Relaxed structures from a DFT study of an O vacancy near the interface of amorphous Al2O3 on amorphous In3GaZn2O8

They can include metastable forms and reference structures, such as a clean host or a free molecule. Learned potentials proposed many of the starting structures, and made any amorphous part.

A periodic cell (Al52Ga10In30O157Zn20), relaxed in r2SCAN:
269
Lattice="11 0 0 0 11 0 0 0 26.1985" pbc="T T T"
O 7.647 9.513 0.215
O 0.269 10.011 0.294
In 8.19 3.465 0.432
O 5.49 7.273 0.598
Zn 3.525 0.209 0.68
In 2.526 3.618 0.664
O 5.969 2.914 0.86
O 9.382 4.948 1.106
Ga 5.777 5.458 1.063
In 3.368 7.389 1.125
In 9.428 8.92 1.126
Zn 7.652 0.324 1.23
O 1.224 7.705 1.152
O 3.915 5.119 1.259
In 0.176 5.891 1.529
O 9.018 2.011 1.679
O 3.236 9.587 1.698
O 3.246 1.89 1.796
Zn 10.933 2.305 1.79
Zn 1.304 9.673 2.053
O 6.01 0.031 2.308
O 1.034 3.84 2.3
O 9.491 7.325 2.42
O 0.823 0.675 2.641
In 5.353 1.977 2.645
O 8.888 10.394 2.582
O 6.572 5.596 2.727
Zn 8.505 5.593 2.748
O 3.901 7.129 3.131
Zn 4.145 5.082 3.383
Ga 2.348 1.452 3.47
Zn 8.852 2.645 3.563
In 4.257 9.354 3.562
O 0.61 6.392 3.658
O 0.232 9.299 3.682
Ga 10.252 10.905 3.748
O 7.152 1.883 3.908
O 4.777 3.405 3.994
O 9.457 4.402 4.057
O 3.649 0.326 4.201
Ga 10.225 7.604 4.167
O 6.141 8.839 4.167
In 7.202 10.633 4.198
In 0.667 4.303 4.374
Zn 2.352 7.007 4.387
O 10.068 1.496 4.608
In 6.444 6.829 4.62
O 2.704 5.162 4.8
O 1.808 2.483 4.906
O 8.568 7.079 5.036
O 2.972 8.647 5.22
Zn 1.204 9.386 5.43
In 6.275 2.864 5.548
O 8.96 10.167 5.453
O 6.845 4.956 5.674
O 10.873 8.006 5.942
O 6.359 0.445 6.007
Zn 4.315 0.497 6.036
In 8.974 4.914 6.115
In 3.058 3.919 6.341
O 5.14 6.882 6.289
O 0.165 4.78 6.357
In 9.143 1.044 6.486
Zn 1.187 1.522 6.545
O 4.493 2.394 6.569
O 8.093 2.923 6.739
In 8.923 8.371 6.875
O 1.169 10.599 6.876
Zn 0.403 6.503 7.151
In 3.907 8.235 7.168
Zn 5.859 5.437 7.337
O 10.613 1.985 7.506
O 4.287 10.3 7.622
O 9.376 6.363 7.681
O 2.119 2.75 7.801
O 1.806 7.723 7.912
O 7.182 8.718 7.965
In 6.43 10.734 8.031
O 4.152 4.691 8.115
Ga 0.936 9.431 8.253
O 8.366 0.531 8.395
In 4.021 2.499 8.71
O 10.176 9.102 8.798
O 5.95 1.684 8.924
In 7.778 2.759 8.857
O 6.822 4.799 8.936
In 0.362 2.992 9.119
Zn 8.631 5.578 9.29
O 4.389 8.018 9.28
O 9.439 3.834 9.75
Zn 2.286 7.476 9.858
In 6.574 8.139 9.912
O 1.812 9.636 9.875
In 3.949 10.107 9.88
O 3.243 1.079 10.05
In 4.824 5.196 10.081
In 9.23 0.063 10.22
O 6.085 10.188 10.213
O 10.826 1.334 10.42
O 1.785 3.713 10.44
O 8.509 7.178 10.444
Ga 10.164 8.028 10.365
Zn 1.464 0.413 10.686
O 4.626 3.238 10.731
O 0.538 6.885 10.669
Zn 5.963 1.669 10.939
O 7.947 1.69 10.91
O 3.207 6.286 11.102
O 6.024 6.476 11.198
O 9.858 9.494 11.545
Ga 2.989 2.705 11.557
In 9.243 2.98 11.882
In 1.425 5.282 11.885
O 3.746 9.536 12.006
Zn 7.864 6.395 12.181
In 4.495 7.484 12.309
O 2.085 1.257 12.351
O 10.782 4.105 12.551
O 5.285 1.236 12.686
O 7.97 4.551 12.694
O 6.265 8.581 12.685
Zn 5.536 10.354 12.721
O 2.867 4.02 12.863
O 10.004 1.433 13.328
Ga 9.927 8.943 13.315
Ga 0.827 1.45 13.63
O 8.708 7.541 13.567
In 2.448 9.506 13.617
O 0.632 8.369 13.734
O 3.387 7.573 14.007
Ga 5.875 2.024 14.203
O 1.012 5.638 14.167
O 5.616 3.877 14.265
Al 7.406 4.213 14.312
Al 10.98 4.25 14.278
Zn 3.785 4.479 14.376
O 7.678 2.439 14.514
In 7.144 8.58 14.571
O 1.257 10.932 14.579
O 6.34 10.515 14.654
O 0.906 2.857 14.802
O 9.382 9.934 14.82
Al 0.786 7.125 14.985
In 9.162 1.112 15.232
O 9.524 4.477 15.31
O 7.266 5.687 15.393
O 3.103 9.457 15.696
Al 3.651 7.708 15.833
O 5.233 1.608 15.944
O 4.032 5.829 15.876
O 10.238 7.295 15.881
O 5.629 7.734 15.929
Al 8.932 6.087 16.001
Al 1.832 10.556 16.247
Al 6.134 0.106 16.274
O 3.011 3.59 16.278
O 1.942 7.009 16.286
Al 9.774 8.992 16.303
Al 5.734 5.915 16.399
Al 1.264 2.699 16.567
O 8.099 8.433 16.634
Al 2.368 5.272 16.66
O 7.821 0.429 16.768
O 2.115 1.177 16.82
O 10.409 2.095 16.812
Al 4.54 2.934 16.936
O 0.28 9.769 16.941
O 0.663 4.436 16.977
Al 9.758 3.751 17.195
O 5.7 4.26 17.242
O 5.51 9.901 17.396
Al 6.529 8.327 17.486
O 8.858 5.326 17.618
O 8.015 2.99 17.735
O 3.88 7.817 17.865
O 6.567 6.488 17.989
Al 7.243 4.545 18.105
O 2.6 10.312 18.197
Al 7.889 1.332 18.276
Al 4.091 9.471 18.336
O 4.206 2.122 18.447
O 2.531 5.371 18.43
Al 2.541 1.208 18.64
O 1.428 2.675 18.633
Al 0.832 9.705 18.665
Al 2.67 7.043 18.888
O 10.194 3.653 19.027
Al 1.048 4.462 19.002
O 6.458 0.725 19.141
Al 10.8 1.957 19.244
O 1.317 8.102 19.188
O 6.805 8.646 19.25
O 9.287 0.956 19.27
O 0.814 0.34 19.442
O 10.166 9.232 19.356
O 0.057 5.889 19.481
Al 7.188 6.917 19.698
O 7.458 4.829 19.872
Al 9.427 5.143 19.851
Al 10.641 7.568 19.943
Al 5.076 1.684 19.954
O 8.901 6.909 20.048
O 4.489 9.488 20.14
Al 6.379 10.134 20.25
Al 9.533 10.548 20.31
O 3.261 1.036 20.372
O 3.378 6.866 20.503
O 1.749 4.305 20.853
O 5.906 6.504 20.895
O 0.127 2.054 20.995
O 5.912 2.928 21.019
O 7.991 10.345 21.072
Al 4.765 7.884 21.229
Al 1.114 0.5 21.299
O 5.521 0.502 21.341
Al 6.127 4.732 21.272
Al 2.849 5.518 21.519
Al 3.763 10.7 21.46
O 9.836 4.698 21.559
O 2.097 9.957 21.592
O 0.089 7.597 21.685
O 10.567 10.645 21.759
O 6.109 8.904 21.929
Al 1.043 3.115 21.97
O 4.284 4.631 22.096
Al 6.454 1.78 22.389
Al 1.72 8.265 22.372
Al 0.056 5.846 22.478
Al 7.487 9.681 22.611
O 1.795 1.636 22.698
O 8.162 2.347 22.701
O 1.828 6.343 22.725
O 3.637 8.157 22.653
Al 8.829 4.231 22.95
O 7.138 4.926 22.854
O 3.931 0.159 23.237
O 0.59 4.099 23.333
Al 10.418 9.95 23.327
O 8.928 8.987 23.399
O 6.821 0.095 23.507
O 9.657 5.947 23.655
O 5.639 2.728 23.847
Al 4.391 4.092 23.77
O 0.811 8.998 23.87
Al 2.896 1.386 24.04
Al 8.831 1.679 24.202
Al 5.255 10.578 24.218
Al 6.612 5.768 24.328
O 4.82 5.889 24.287
Al 9.127 7.447 24.335
Al 4.045 7.592 24.253
O 10.152 0.44 24.361
O 9.388 3.42 24.581
O 3.246 3.084 24.7
O 7.405 7.279 24.724
O 5.245 8.9 24.738
Al 0.126 3.826 25.006
O 2.702 7.812 25.326
O 2.2 0.474 25.355
O 7.678 1.605 25.542
Al 5.944 2.058 25.518
Al 0.482 0.562 25.621
O 4.993 0.603 25.625
Al 0.951 8.374 25.618
O 10.206 7.77 25.66
O 6.825 4.881 25.801
Al 6.5 8.345 25.875
O 0.391 2.302 25.985
O 1.063 4.932 25.991

A periodic cell (Al52Ga10In30O157Zn20, charge +2), relaxed in r2SCAN:
269
Lattice="11 0 0 0 11 0 0 0 26.1985" pbc="T T T"
In 9.109 3.143 0.242
O 7.64 9.449 0.278
O 0.228 9.974 0.287
O 5.403 7.152 0.436
In 2.474 3.535 0.804
Zn 3.778 0.182 0.89
O 6.042 3.316 0.885
O 9.183 5.024 0.878
Ga 5.596 5.248 0.887
O 1.23 7.548 1.028
In 3.361 7.386 1.083
In 9.454 8.875 1.105
Zn 7.672 0.261 1.27
In 0.098 5.791 1.313
O 3.754 5.11 1.352
O 9.036 1.825 1.817
O 3.249 9.532 1.794
Zn 0.036 1.942 1.961
O 3.354 1.917 1.972
Zn 1.31 9.754 1.99
O 5.984 0.178 2.284
O 0.869 3.731 2.287
O 9.449 7.219 2.332
In 5.492 2.181 2.609
Zn 8.366 5.505 2.589
O 6.445 5.63 2.601
O 8.826 10.272 2.664
O 0.971 0.536 2.854
O 3.88 7.121 3.131
Zn 4.166 5.115 3.396
O 0.587 6.313 3.535
Ga 2.476 1.395 3.593
Zn 8.87 2.618 3.592
O 0.191 9.188 3.616
In 4.182 9.25 3.659
Ga 10.15 10.738 3.896
O 7.155 1.896 3.969
O 9.393 4.413 3.966
O 4.794 3.445 4.065
Ga 10.2 7.496 4.065
O 6.123 8.848 4.134
In 7.14 10.654 4.185
O 3.674 0.21 4.338
In 0.649 4.279 4.316
Zn 2.271 6.953 4.298
In 6.442 6.815 4.528
O 10.068 1.422 4.62
O 2.674 5.138 4.794
O 1.83 2.471 4.941
O 8.539 7.072 4.985
O 2.894 8.538 5.248
Zn 1.149 9.321 5.39
O 8.96 10.153 5.468
In 6.271 2.863 5.599
O 6.843 4.953 5.63
O 10.846 7.92 5.866
O 6.417 0.438 6.05
In 8.953 4.916 6.047
Zn 4.362 0.46 6.11
O 5.164 6.885 6.22
In 3.053 3.872 6.306
O 0.117 4.76 6.275
In 9.128 1.049 6.51
Zn 1.171 1.501 6.563
O 4.496 2.361 6.593
O 8.089 2.934 6.755
In 8.933 8.322 6.833
O 1.128 10.561 6.82
Zn 0.392 6.464 7.11
In 3.886 8.16 7.148
Zn 5.863 5.448 7.294
O 10.605 1.998 7.51
O 9.364 6.321 7.643
O 4.319 10.215 7.613
O 2.112 2.746 7.805
O 1.786 7.684 7.884
O 7.206 8.689 7.918
O 4.15 4.698 8.061
In 6.46 10.704 8.056
Ga 0.932 9.409 8.22
O 8.378 0.531 8.422
In 4.009 2.5 8.721
O 10.179 9.05 8.732
O 5.954 1.68 8.939
In 7.765 2.771 8.875
O 6.806 4.82 8.904
In 0.354 2.973 9.148
O 4.414 7.936 9.222
Zn 8.638 5.56 9.273
O 9.422 3.82 9.761
Zn 2.228 7.479 9.85
In 6.578 8.084 9.848
O 1.824 9.604 9.83
In 3.972 10.049 9.851
O 3.29 1.015 10.001
In 4.77 5.238 10.038
O 6.108 10.12 10.167
In 9.227 0.106 10.259
Ga 10.133 8.036 10.331
O 10.88 1.284 10.39
O 1.78 3.752 10.431
O 8.491 7.167 10.408
O 0.487 6.878 10.638
Zn 1.535 0.408 10.676
O 4.59 3.271 10.708
Zn 5.927 1.696 10.943
O 7.934 1.706 10.933
O 3.177 6.319 11.078
O 6.004 6.48 11.17
O 9.821 9.503 11.503
Ga 2.971 2.791 11.592
In 1.389 5.325 11.891
In 9.19 2.998 11.954
O 3.749 9.542 11.971
Zn 7.845 6.446 12.182
O 2.095 1.32 12.33
In 4.494 7.485 12.304
O 10.797 4.054 12.544
O 5.281 1.247 12.679
O 7.969 4.607 12.706
O 6.25 8.584 12.704
Zn 5.524 10.361 12.738
O 2.871 4.106 12.873
O 10.015 1.438 13.347
Ga 9.929 8.988 13.296
O 8.707 7.592 13.532
Ga 0.845 1.487 13.636
In 2.469 9.532 13.611
O 0.638 8.419 13.682
O 3.392 7.599 13.989
O 0.951 5.701 14.074
Ga 5.883 2.034 14.2
O 5.612 3.888 14.237
Al 7.38 4.241 14.312
Al 10.99 4.273 14.27
Zn 3.794 4.494 14.412
O 7.697 2.466 14.472
In 7.161 8.625 14.575
O 6.371 10.578 14.633
O 1.297 10.969 14.567
O 0.924 2.894 14.815
O 9.39 9.966 14.811
Al 0.79 7.17 14.937
In 9.162 1.138 15.257
O 9.559 4.489 15.331
O 7.28 5.693 15.415
O 3.151 9.502 15.67
O 10.244 7.319 15.838
Al 3.669 7.753 15.822
O 4.064 5.881 15.878
O 5.645 7.768 15.93
O 5.248 1.653 15.951
Al 8.953 6.108 16.001
O 1.962 7.064 16.214
Al 1.876 10.593 16.247
Al 6.143 0.148 16.262
O 3.048 3.656 16.295
Al 9.792 9.008 16.286
Al 5.75 5.956 16.429
Al 1.334 2.766 16.575
O 8.11 8.463 16.618
Al 2.427 5.374 16.68
O 7.821 0.469 16.788
O 2.155 1.226 16.797
O 10.479 2.122 16.893
O 0.317 9.75 16.907
Al 4.543 2.947 16.98
O 0.719 4.513 16.966
Al 9.788 3.786 17.177
O 5.704 4.284 17.267
O 5.518 9.95 17.361
Al 6.527 8.387 17.467
O 8.892 5.36 17.624
O 8.058 3.016 17.66
O 3.922 7.862 17.936
O 6.61 6.517 18.003
Al 7.277 4.558 18.067
O 2.591 10.336 18.148
Al 7.853 1.388 18.3
Al 4.112 9.543 18.345
O 2.591 5.496 18.434
O 4.175 2.101 18.48
Al 2.526 1.235 18.637
O 1.475 2.751 18.605
Al 0.87 9.676 18.627
Al 1.089 4.594 18.912
O 10.248 3.692 19.02
Al 10.816 1.977 19.077
Al 2.825 7.093 19.097
O 6.432 0.819 19.207
O 6.822 8.732 19.212
O 0.779 0.378 19.294
O 9.278 1.014 19.265
O 10.999 5.984 19.337
O 1.42 8.148 19.337
O 10.185 9.234 19.319
Al 7.196 7.058 19.68
O 7.595 4.694 19.823
Al 9.427 5.192 19.751
Al 4.973 1.687 20.022
Al 10.649 7.597 19.962
O 8.881 6.922 20.112
O 4.49 9.749 20.066
Al 9.469 10.555 20.241
Al 6.298 10.165 20.255
O 3.117 1.078 20.499
O 1.68 4.587 20.745
O 3.487 6.831 20.745
O 6.008 6.424 20.852
O 0.302 2.084 20.976
O 5.786 3.022 21.008
O 7.948 10.38 21.041
Al 1.072 0.512 21.083
Al 6.381 4.701 21.148
O 5.47 0.563 21.452
O 9.915 4.577 21.489
Al 0.477 3.645 21.583
O 1.952 10.098 21.571
Al 3.714 10.615 21.577
Al 4.886 7.635 21.662
O 0.077 7.652 21.712
O 10.499 10.709 21.68
Al 2.81 5.516 21.776
O 6.133 8.915 21.867
Al 6.41 1.875 22.322
Al 1.698 8.443 22.351
O 4.037 4.553 22.528
O 3.586 8.757 22.549
O 8.107 2.4 22.579
Al 7.483 9.698 22.582
Al 0.173 6.056 22.683
O 7.188 4.941 22.782
Al 8.865 4.232 22.936
O 1.898 6.632 22.874
O 0.782 4.32 23.166
Al 10.333 9.932 23.23
O 8.873 8.892 23.337
O 3.874 0.313 23.416
O 5.018 6.926 23.376
O 7.015 0.165 23.55
O 9.622 5.939 23.571
O 5.662 2.529 23.846
O 1.186 1.73 23.942
O 0.78 9.126 23.856
Al 8.662 1.485 24.012
Al 4.455 3.858 24.021
Al 6.334 5.968 23.979
Al 4.037 8.183 24.157
O 9.951 0.277 24.347
O 9.638 3.227 24.297
Al 9.062 7.392 24.339
Al 5.377 10.914 24.327
Al 2.835 1.333 24.437
Al 0.492 3.326 24.632
O 7.388 7.119 24.832
O 5.339 9.22 24.83
O 3.367 2.943 25.066
O 5.535 4.854 25.09
O 2.752 8.078 25.309
Al 0.496 0.537 25.417
O 7.762 1.795 25.541
Al 6.068 2.317 25.612
O 10.219 7.722 25.597
Al 0.945 8.43 25.582
O 2.277 0.381 25.791
O 5.182 0.808 25.828
O 1.007 4.555 25.879
Al 6.479 8.311 25.874
O 0.066 2.095 26.181

A periodic cell (Al52Ga10In30O157Zn20, charge +1, net moment 1 μB), relaxed in r2SCAN:
269
Lattice="11 0 0 0 11 0 0 0 26.1985" pbc="T T T"
O 0.243 10.006 0.217
O 7.627 9.398 0.251
In 8.524 3.343 0.354
O 5.358 7.12 0.43
In 2.416 3.525 0.693
Zn 3.688 0.178 0.813
O 6.182 3.3 0.814
O 9.113 5.149 0.923
Ga 5.564 5.256 0.886
In 3.321 7.376 1.092
O 1.199 7.654 1.094
In 9.47 8.929 1.1
Zn 7.635 0.245 1.173
O 3.74 5.05 1.318
In 0.053 5.877 1.429
O 9.108 1.927 1.694
Zn 0.039 2.022 1.686
O 3.249 9.539 1.759
O 3.338 1.92 1.88
Zn 1.298 9.741 1.96
O 5.997 0.171 2.239
O 0.875 3.738 2.244
O 9.441 7.304 2.377
In 5.469 2.142 2.588
O 6.408 5.61 2.59
O 8.853 10.373 2.582
O 0.91 0.601 2.708
Zn 8.338 5.606 2.669
O 3.857 7.114 3.117
Zn 4.154 5.097 3.373
Ga 2.418 1.419 3.512
Zn 8.914 2.628 3.532
O 0.567 6.336 3.571
O 0.206 9.249 3.624
In 4.17 9.271 3.635
Ga 10.197 10.829 3.807
O 7.186 1.914 3.902
O 4.794 3.421 4.017
O 9.387 4.436 3.952
Ga 10.198 7.558 4.104
O 6.118 8.859 4.092
In 7.16 10.663 4.152
O 3.624 0.239 4.279
In 0.636 4.259 4.298
Zn 2.276 6.955 4.328
O 10.091 1.472 4.602
In 6.408 6.835 4.555
O 2.67 5.128 4.765
O 1.821 2.471 4.906
O 8.525 7.085 4.992
O 2.897 8.558 5.241
Zn 1.157 9.363 5.391
O 8.956 10.18 5.412
In 6.279 2.856 5.557
O 6.823 4.961 5.622
O 10.841 7.967 5.885
O 6.381 0.459 5.996
In 8.947 4.929 6.04
Zn 4.326 0.49 6.062
O 5.145 6.901 6.247
In 3.044 3.896 6.308
O 0.117 4.778 6.261
In 9.137 1.06 6.476
Zn 1.174 1.514 6.543
O 4.494 2.388 6.571
O 8.091 2.942 6.729
In 8.917 8.352 6.836
O 1.137 10.58 6.837
Zn 0.384 6.48 7.108
In 3.876 8.201 7.16
Zn 5.852 5.444 7.298
O 10.607 1.997 7.501
O 9.361 6.345 7.638
O 4.3 10.264 7.603
O 2.111 2.752 7.793
O 1.774 7.702 7.894
O 7.188 8.716 7.918
In 6.437 10.732 8.024
O 4.143 4.705 8.077
Ga 0.927 9.426 8.233
O 8.368 0.538 8.384
In 4.013 2.51 8.709
O 10.168 9.091 8.766
O 5.953 1.692 8.921
In 7.775 2.774 8.853
O 6.811 4.819 8.903
In 0.359 2.98 9.136
O 4.394 7.987 9.243
Zn 8.636 5.574 9.266
O 9.432 3.832 9.748
O 1.821 9.625 9.843
Zn 2.247 7.489 9.855
In 6.573 8.115 9.859
In 3.964 10.086 9.869
O 3.269 1.054 10.022
In 4.791 5.228 10.054
In 9.234 0.082 10.213
O 6.101 10.156 10.17
O 10.859 1.303 10.394
O 1.792 3.737 10.43
O 8.495 7.18 10.41
Ga 10.144 8.041 10.351
O 0.505 6.886 10.649
Zn 1.506 0.412 10.691
O 4.612 3.263 10.711
Zn 5.952 1.692 10.935
O 7.949 1.699 10.908
O 3.191 6.319 11.088
O 6.011 6.493 11.174
O 9.843 9.509 11.523
Ga 2.987 2.757 11.578
In 9.219 2.984 11.923
In 1.41 5.31 11.885
O 3.749 9.553 11.998
Zn 7.857 6.44 12.176
O 2.098 1.296 12.345
In 4.495 7.495 12.313
O 10.808 4.056 12.539
O 5.299 1.249 12.68
O 7.985 4.596 12.7
O 6.261 8.585 12.707
Zn 5.538 10.364 12.742
O 2.888 4.08 12.864
O 10.033 1.442 13.348
Ga 9.947 8.984 13.312
O 8.722 7.585 13.538
Ga 0.859 1.479 13.655
O 0.655 8.421 13.718
In 2.483 9.542 13.653
O 3.408 7.607 14.016
O 0.966 5.694 14.082
Ga 5.891 2.037 14.204
O 5.62 3.893 14.245
Al 7.395 4.234 14.304
Al 0.005 4.263 14.264
Zn 3.788 4.476 14.417
O 7.702 2.462 14.48
In 7.176 8.616 14.579
O 6.374 10.56 14.643
O 1.313 10.978 14.616
O 0.966 2.902 14.811
O 9.417 9.959 14.831
Al 0.801 7.156 14.956
In 9.181 1.136 15.252
O 9.584 4.486 15.334
O 7.302 5.678 15.424
O 3.131 9.48 15.729
Al 3.668 7.731 15.849
O 4.066 5.858 15.897
O 10.256 7.315 15.864
O 5.653 7.747 15.935
O 5.253 1.641 15.951
Al 8.978 6.084 16.013
O 1.963 7.023 16.242
Al 6.155 0.14 16.272
O 3.045 3.631 16.311
Al 9.81 9.012 16.319
Al 1.862 10.585 16.307
Al 5.762 5.933 16.423
Al 1.315 2.727 16.584
O 8.119 8.465 16.628
Al 2.429 5.334 16.71
O 7.84 0.451 16.781
O 10.466 2.109 16.813
O 2.137 1.21 16.878
Al 4.545 2.928 16.988
O 0.719 4.466 17.015
O 0.318 9.762 16.98
Al 9.8 3.744 17.199
O 5.716 4.265 17.266
O 5.517 9.933 17.359
Al 6.534 8.375 17.462
O 8.913 5.332 17.639
O 8.068 2.996 17.672
O 3.917 7.845 17.941
O 6.623 6.497 17.999
Al 7.286 4.538 18.067
O 2.596 10.332 18.22
Al 7.89 1.362 18.29
Al 4.116 9.528 18.349
O 4.184 2.106 18.486
O 2.582 5.457 18.471
O 1.461 2.722 18.705
Al 0.888 9.719 18.731
Al 2.52 1.218 18.751
Al 1.082 4.543 18.953
O 10.233 3.645 19.063
Al 2.806 7.077 19.084
O 6.453 0.788 19.159
O 6.819 8.713 19.208
O 9.288 0.993 19.297
Al 10.85 1.94 19.267
O 1.406 8.121 19.335
O 10.187 9.219 19.335
O 0.007 5.943 19.375
O 0.8 0.374 19.482
Al 7.199 7.043 19.667
O 7.596 4.691 19.829
Al 9.424 5.168 19.76
Al 10.648 7.579 19.941
Al 5.016 1.661 20.004
O 8.884 6.904 20.097
O 4.517 9.706 20.079
Al 6.322 10.165 20.245
Al 9.5 10.529 20.265
O 3.287 1.076 20.514
O 3.476 6.805 20.726
O 1.635 4.532 20.823
O 6.003 6.427 20.841
O 5.83 3.026 20.976
O 7.967 10.289 21.028
O 0.191 2.061 21.095
Al 6.364 4.714 21.139
O 5.625 0.558 21.429
O 1.933 10.047 21.519
Al 3.69 10.57 21.521
Al 0.957 0.528 21.58
O 9.913 4.602 21.556
Al 0.442 3.607 21.688
Al 2.805 5.499 21.748
O 0.042 7.645 21.695
Al 4.863 7.617 21.655
O 10.405 10.627 21.784
O 6.101 8.887 21.905
Al 6.44 1.915 22.272
Al 1.669 8.408 22.326
O 4.069 4.536 22.445
Al 0.101 6.045 22.617
O 3.534 8.675 22.552
Al 7.492 9.616 22.561
O 8.14 2.354 22.695
O 7.159 4.915 22.786
O 1.836 6.55 22.838
Al 8.827 4.235 23.02
O 3.985 0.207 23.304
O 0.683 4.202 23.298
Al 10.278 9.831 23.311
O 1.287 1.05 23.374
O 4.989 6.879 23.366
O 8.829 8.808 23.39
O 7.08 0.048 23.608
O 9.613 5.946 23.596
O 5.65 2.501 23.802
Al 4.395 3.805 23.945
O 0.752 9.041 23.857
Al 6.278 5.913 23.988
Al 8.499 1.26 24.073
Al 2.833 1.196 24.21
Al 4.002 8.122 24.157
Al 5.399 10.814 24.295
O 9.91 0.234 24.391
Al 9.026 7.34 24.42
O 9.421 3.457 24.568
O 5.311 9.146 24.836
O 3.219 2.866 24.859
Al 0.186 3.7 24.901
O 7.348 7.027 24.871
O 5.437 4.793 25.066
Al 0.564 0.489 25.234
O 2.716 7.988 25.305
O 2.316 0.306 25.616
O 7.663 1.642 25.598
Al 5.985 2.245 25.557
O 10.198 7.715 25.642
Al 0.932 8.411 25.594
O 5.115 0.756 25.759
O 0.418 2.183 25.88
Al 6.455 8.258 25.884
O 0.976 4.841 25.979
